Relaxed crystal structures

Ta2Si (Fddd), relaxed in r2SCAN:
{"group": "Fddd", "origin": 2, "cell": {"a": 5.023, "b": 8.689, "c": 17.588}, "sites": [["Ta", "16f", 0.125, 0.2928, 0.125], ["Ta", "16g", 0.125, 0.125, 0.5444], ["Si", "16g", 0.125, 0.125, 0]]}

Y7Ag3 (P63mc), relaxed in r2SCAN:
{"group": "P6_3mc", "cell": {"a": 10.153, "c": 6.456}, "sites": [["Y", "2b", "1/3", "2/3", 0], ["Y", "6c", 0.1264, 0.8736, 0.1671], ["Y", "6c", 0.4617, 0.5383, 0.4673], ["Ag", "6c", 0.1921, 0.8079, 0.7386]]}
